Crystal record: PbSnPo2 (R-3m)

The starting structure is a guess, made by putting other elements into another crystal's structure, with its cell estimated from like compounds, by learned potentials and a fit to DFT's volumes.

How was it computed?
Structure relaxed by HSE06 in our DFT code. Also run on that structure: r2SCAN+SOC (our DFT code). Relaxed separately: the machine-learned potential PET-MAD-S 1.6 and PBEsol (our DFT code).

Computing times, on virtual CPUs of a shared Intel Xeon server
Method | k-points | One run
HSE06 (our DFT code) | 7×7×7 | 80 s on 8 CPUs
HSE06 (VASP) | 4×4×4 | not given
PBEsol (our DFT code) | 7×7×7 | 61 s on 1 CPU
r2SCAN (our DFT code) | 7×7×7 | 83 s on 1 CPU
r2SCAN+SOC (our DFT code) | 7×7×7 | 97 s on 2 CPUs
HISS (our DFT code) | 4×4×4 | 1.7 min on 2 CPUs
PET-MAD-S 1.6 | n/a | under 1 s on 1 CPU
One run is the wall time to compute the 4-atom cell from scratch, at fixed geometry with those k-points, plus any analysis of its bands, orbitals and charges, which differs between methods. Semilocal runs correct the energies, forces and stresses of HSE06 (VASP) and HISS (our DFT code) for a coarse k-mesh, and a single run's time leaves them out.

Spin-orbit coupling splits the 6p bands of Po by 2 eV or more, so the gaps, masses and densities of states of a method without it are rough.

Where are the atoms?
{"space_group": "R-3m (No. 166, hexagonal axes)", "abc_angstrom": [4.642, 4.642, 22.793], "angles": [90, 90, 120], "sites": [["Sn", "3b", 0, 0, 0.5], ["Pb", "3a", 0, 0, 0], ["Po", "6c", 0, 0, 0.2475]]}

Sn has 6 Po at 3.25 Å.

What is known of its stability?
At 0 K, PBEsol finds a vibration that is very soft or unstable.

What does the calculation predict?
Property | HSE06 | r2SCAN+SOC | PET-MAD-S 1.6 | PBEsol
Band gap (eV) | 0.22 | 0.09 | n/a | 0.00
Formation energy (eV/atom) | −0.250 | n/a | −0.173 | −0.194
Volume per atom (Å³) | 35.45 | n/a | 35.77 | 34.32
Bulk modulus (GPa) | n/a | n/a | 39 | 43
Shear modulus (GPa) | n/a | n/a | 11 | 26
Debye temperature from elasticity (K) | n/a | n/a | 117 | 174
Highest TO phonon at Γ (cm⁻¹) | n/a | n/a | 82 | 102

The HSE06 gap is so narrow that the bands may be crossed or inverted.